Relaxed structures: Pm-3m TbZn(100) on Fm-3m SrO(100)

1 cell of TbZn(100) on 1 of SrO(100), with [001] along [011]; the film is strained by +2.7% and +2.7% in the plane and −2.4% along its normal. The learned potential PET-MAD placed the film on the substrate, for up to three pairs of terminations. DFT then relaxed up to 6 Å on each side of the interface, with the rest of the substrate held and the rest of the film rigid, and the same atoms of each slab alone.

The interface (7 O, 7 Sr, 4 Tb and 4 Zn atoms), relaxed in r2SCAN+rVV10:
22
Lattice="3.6408 0 0 0 3.6408 0 0 0 43.2" pbc="T T F"
Sr 3.64 0 6.73
O 1.819 1.816 6.801
O 3.639 0.001 9.281
Sr 1.821 1.822 9.28
Sr 0 0 11.861
O 1.82 1.82 11.861
O 0 0 14.436
Sr 1.82 1.82 14.436
Sr 0 0 17.01
O 1.82 1.82 17.01
O 0.004 0 19.593
Sr 1.825 1.82 19.559
Sr 0.008 0 22.11
O 1.829 1.82 22.25
Tb 1.831 1.82 24.611
Zn 0.012 3.64 26.142
Tb 1.833 1.82 27.955
Zn 0.014 3.64 29.668
Tb 1.834 1.82 31.398
Zn 0.016 0.001 33.109
Tb 1.831 1.815 34.877
Zn 0.013 3.636 36.398

The strained slab of Pm-3m TbZn(100) alone (4 Tb and 4 Zn atoms), relaxed in r2SCAN+rVV10:
8
Lattice="3.6408 0 0 0 3.6408 0 0 0 25.6" pbc="T T F"
Tb 1.844 1.822 6.96
Zn 0.024 0.001 8.506
Tb 1.844 1.821 10.282
Zn 0.024 3.64 11.99
Tb 1.844 1.82 13.72
Zn 0.026 0.001 15.432
Tb 1.841 1.815 17.2
Zn 0.023 3.637 18.721

The interface (7 O, 7 Sr, 4 Tb and 4 Zn atoms), relaxed in r2SCAN+rVV10:
22
Lattice="3.6408 0 0 0 3.6408 0 0 0 43.2" pbc="T T F"
Sr 3.64 0 6.83
O 1.819 1.816 6.901
O 3.639 0.001 9.382
Sr 1.821 1.822 9.38
Sr 0 0 11.962
O 1.82 1.82 11.962
O 0 0 14.536
Sr 1.82 1.82 14.536
Sr 0 0 17.111
O 1.82 1.82 17.111
O 0.002 0 19.684
Sr 1.821 1.82 19.677
O 1.823 1.821 22.18
Sr 0.002 0.001 22.264
Zn 1.822 1.822 24.284
Tb 0.002 0.001 26.097
Zn 1.821 1.826 27.908
Tb 0 0.006 29.574
Zn 1.82 1.827 31.304
Tb 0 0.008 33.029
Zn 1.82 1.827 34.838
Tb 3.638 0.003 36.407

The strained slab of Pm-3m TbZn(100) alone (4 Tb and 4 Zn atoms), relaxed in r2SCAN+rVV10:
8
Lattice="3.6408 0 0 0 3.6408 0 0 0 25.6" pbc="T T F"
Zn 1.819 1.833 6.805
Tb 3.64 0.013 8.384
Zn 1.819 1.832 10.173
Tb 3.638 0.011 11.886
Zn 1.818 1.831 13.616
Tb 3.639 0.012 15.34
Zn 1.817 1.832 17.149
Tb 3.636 0.007 18.719
